Relaxed crystal structures

Na4C2N4H2(CN2) (C2), relaxed in r2SCAN:
{"group": "C2", "cell": {"a": 7.219, "b": 9.831, "c": 6.531, "beta": 128.32}, "sites": [["Na", "4c", 0.2801, 0.25, 0.0082], ["Na", "2b", 0, 0.4771, 0.5], ["Na", "2b", 0, -0.0489, 0.5], ["C", "4c", 0.7721, 0.2213, 0.5246], ["C", "2a", 0, 0.4901, 0], ["N", "4c", 0.8221, 0.1406, 0.7031], ["N", "4c", 0.7006, 0.3023, 0.3543], ["N", "4c", 0.3054, -0.0101, -0.0478], ["H", "4c", 0.9736, 0.0839, 0.7989]]}

K2Na3(CN2)2(N3) (C2/m), relaxed in r2SCAN:
{"group": "C2/m", "cell": {"a": 7.502, "b": 10.063, "c": 7.057, "beta": 127.71}, "sites": [["K", "2a", 0, 0, 0], ["K", "2c", 0, 0, 0.5], ["Na", "2d", 0, 0.5, 0.5], ["Na", "4e", 0.25, 0.25, 0], ["C", "4f", 0.25, 0.25, 0.5], ["N", "2b", 0, 0.5, 0], ["N", "4i", 0.3754, 0, 0.0477], ["N", "8j", 0.8178, 0.1889, 0.6845]]}

KNa4(CN2)2(N3) (C2/m), relaxed in r2SCAN:
{"group": "C2/m", "cell": {"a": 7.268, "b": 9.769, "c": 6.736, "beta": 127.89}, "sites": [["Na", "2a", 0, 0, 0], ["K", "2c", 0, 0, 0.5], ["Na", "2d", 0, 0.5, 0.5], ["Na", "4e", 0.25, 0.25, 0], ["C", "4f", 0.25, 0.25, 0.5], ["N", "2b", 0, 0.5, 0], ["N", "4i", 0.3648, 0, 0.0411], ["N", "8j", 0.8239, 0.1803, 0.6883]]}

K2Na3(CN2)2(N3) (P1), relaxed in r2SCAN:
{"group": "P1", "cell": {"a": 6.131, "b": 6.456, "c": 6.464, "alpha": 113.04, "beta": 102.67, "gamma": 105.52}, "sites": [["K", "1a", 0, 0, 0], ["K", "1a", 0.4861, 0.5085, 0.4564], ["Na", "1a", 0.0424, 0.9425, 0.5012], ["Na", "1a", 0.4981, 0.9955, 0.9873], ["Na", "1a", 0.9669, 0.4512, 0.9143], ["C", "1a", 0.529, 0.0071, 0.4735], ["C", "1a", 0.9936, 0.5108, 0.4619], ["N", "1a", 0.1046, 0.6602, 0.6791], ["N", "1a", 0.3252, 0.3129, 0.929], ["N", "1a", 0.3523, 0.9982, 0.3293], ["N", "1a", 0.4838, 0.4753, 0.9459], ["N", "1a", 0.6423, 0.6373, 0.9632], ["N", "1a", 0.704, 0.0141, 0.618], ["N", "1a", 0.8837, 0.3692, 0.2445]]}

Rb2Na3(CN2)2(N3) (Fmmm), relaxed in r2SCAN:
{"group": "Fmmm", "cell": {"a": 11.342, "b": 9.783, "c": 7.562}, "sites": [["Na", "4a", 0, 0, 0], ["Na", "8c", 0, 0.25, 0.25], ["Rb", "8d", 0.25, 0, 0.25], ["C", "8e", 0.25, 0.25, 0], ["N", "4b", 0, 0, 0.5], ["N", "8i", 0, 0, 0.345], ["N", "16o", 0.1485, 0.2037, 0]]}

Cs2Na3(CN2)2(N3) (Fmmm), relaxed in r2SCAN:
{"group": "Fmmm", "cell": {"a": 11.695, "b": 10.057, "c": 7.69}, "sites": [["Na", "4a", 0, 0, 0], ["Na", "8c", 0, 0.25, 0.25], ["Cs", "8d", 0.25, 0, 0.25], ["C", "8e", 0.25, 0.25, 0], ["N", "4b", 0, 0, 0.5], ["N", "8i", 0, 0, 0.3475], ["N", "16o", 0.1482, 0.2164, 0]]}

Cs2Na3(CN2)2(N3) (Fmm2), relaxed in PBEsol:
{"group": "Fmm2", "cell": {"a": 7.618, "b": 11.716, "c": 10.071}, "sites": [["Cs", "8b", 0.25, 0.25, 0], ["Na", "4a", 0, 0, 0.0436], ["Na", "8d", 0.234, 0, 0.7607], ["C", "8c", 0, 0.2465, 0.2491], ["N", "4a", 0, 0, 0.5053], ["N", "8c", 0, 0.1444, 0.2153], ["N", "8c", 0, 0.1516, 0.7826], ["N", "8d", 0.1547, 0, 0.5055]]}

Na2Be(CN2)2 (Pn-3m), relaxed in PBEsol:
{"group": "Pn-3m", "origin": 1, "cell": {"a": 6.644}, "sites": [["Be", "2a", 0, 0, 0], ["C", "4b", 0.25, 0.25, 0.25], ["Na", "4c", 0.75, 0.75, 0.75], ["N", "8e", 0.144, 0.144, 0.144]]}

Cs2Na3(CN2)2(N3) (Cm), relaxed in PBEsol:
{"group": "Cm", "cell": {"a": 10.382, "b": 7.347, "c": 8.043, "beta": 132.77}, "sites": [["Cs", "4b", 0.25, 0.2494, 0.5], ["Na", "2a", 0.0304, 0, 0.0031], ["Na", "4b", 0.2589, 0.2583, 0.0013], ["C", "2a", 0.505, 0, 0.0007], ["N", "4b", 0.0051, 0.3308, 0.0007], ["C", "2a", 0.4989, 0, 0.4965], ["N", "2a", 0.359, 0, 0.2942], ["N", "2a", 0.6387, 0, 0.6985], ["N", "2a", 0.005, 0, 0.518], ["N", "2a", 0.9388, 0, 0.3273], ["N", "2a", 0.0702, 0, 0.7086]]}

Cs2Na3(CN2)2(N3) (Fmm2), relaxed in r2SCAN:
{"group": "Fmm2", "cell": {"a": 7.597, "b": 11.814, "c": 10.234}, "sites": [["Cs", "8b", 0.25, 0.25, 0], ["Na", "4a", 0, 0, 0.0557], ["Na", "8d", 0.2315, 0, 0.7637], ["C", "8c", 0, 0.2458, 0.2493], ["N", "4a", 0, 0, 0.508], ["N", "8c", 0, 0.1442, 0.2197], ["N", "8c", 0, 0.1529, 0.7786], ["N", "8d", 0.1544, 0, 0.5081]]}

Rb2Na3(CN2)2(N3) (Fmmm), relaxed in PBEsol:
{"group": "Fmmm", "cell": {"a": 11.284, "b": 9.771, "c": 7.57}, "sites": [["Na", "4a", 0, 0, 0], ["Na", "8c", 0, 0.25, 0.25], ["Rb", "8d", 0.25, 0, 0.25], ["C", "8e", 0.25, 0.25, 0], ["N", "4b", 0, 0, 0.5], ["N", "8i", 0, 0, 0.3445], ["N", "16o", 0.1485, 0.2006, 0]]}

Cs2Na3(CN2)2(N3) (P1), relaxed in r2SCAN:
{"group": "P1", "cell": {"a": 6.408, "b": 6.787, "c": 6.261, "alpha": 109.27, "beta": 91.77, "gamma": 101.27}, "sites": [["Cs", "1a", 0, 0, 0], ["Cs", "1a", 0.6739, 0.5127, 0.3586], ["Na", "1a", 0.2741, 0.9455, 0.4831], ["Na", "1a", 0.4244, 0.7337, 0.9414], ["Na", "1a", 1.0224, 0.3948, 0.7584], ["C", "1a", 0.7591, 0.0097, 0.4157], ["C", "1a", 1.1859, 0.5555, 0.348], ["N", "1a", 0.2092, 0.5953, 0.5559], ["N", "1a", 0.4755, 0.1311, 0.8525], ["N", "1a", 0.5913, 0.9799, 0.2975], ["N", "1a", 0.5629, 0.2941, 0.8384], ["N", "1a", 0.6534, 0.461, 0.8319], ["N", "1a", 0.9324, 0.034, 0.5241], ["N", "1a", 1.166, 0.5277, 0.1428]]}

Cs2Na3(CN2)2(N3) (Fmmm), relaxed in r2SCAN:
{"group": "Fmmm", "cell": {"a": 6.743, "b": 6.355, "c": 24.231}, "sites": [["Na", "4a", 0, 0, 0], ["Na", "8f", 0.25, 0.25, 0.25], ["Cs", "8i", 0, 0, 0.376], ["N", "4b", 0, 0, 0.5], ["N", "8g", 0.3265, 0, 0], ["N", "8i", 0, 0, 0.1106], ["C", "8i", 0, 0, 0.1608], ["N", "8i", 0, 0, 0.2128]]}

Cs2Na3(CN2)2(N3) (Cm), relaxed in r2SCAN:
{"group": "Cm", "cell": {"a": 6.443, "b": 22.027, "c": 4.65, "beta": 131.97}, "sites": [["Cs", "4b", 0, 0.1141, 0], ["Na", "2a", 0.394, 0, 0.7909], ["Na", "4b", 0.1244, 0.2461, 0.6567], ["C", "4b", 0.0412, 0.3366, 0.0391], ["N", "2a", 0.5615, 0, 0.4766], ["N", "2a", 0.743, 0, 0.4755], ["N", "2a", 0.9201, 0, 0.465], ["N", "4b", 0.1456, 0.2856, 0.1869], ["N", "4b", 0.4381, 0.114, 0.8893]]}
